Relaxed structures from a DFT study of Nb3B2 (P4/mbm)

They can include metastable forms and reference structures, such as a clean host or a free molecule. Learned potentials proposed many of the starting structures, and made any amorphous part.

A crystal (Nb3B2), relaxed in rev-vdW-DF2:
{"group": "P4/mbm", "cell": {"a": 6.199, "c": 3.289}, "sites": [["B", "4g", 0.1054, 0.3946, 0], ["Nb", "2a", 0, 0, 0], ["Nb", "4h", 0.179, 0.679, 0.5]]}
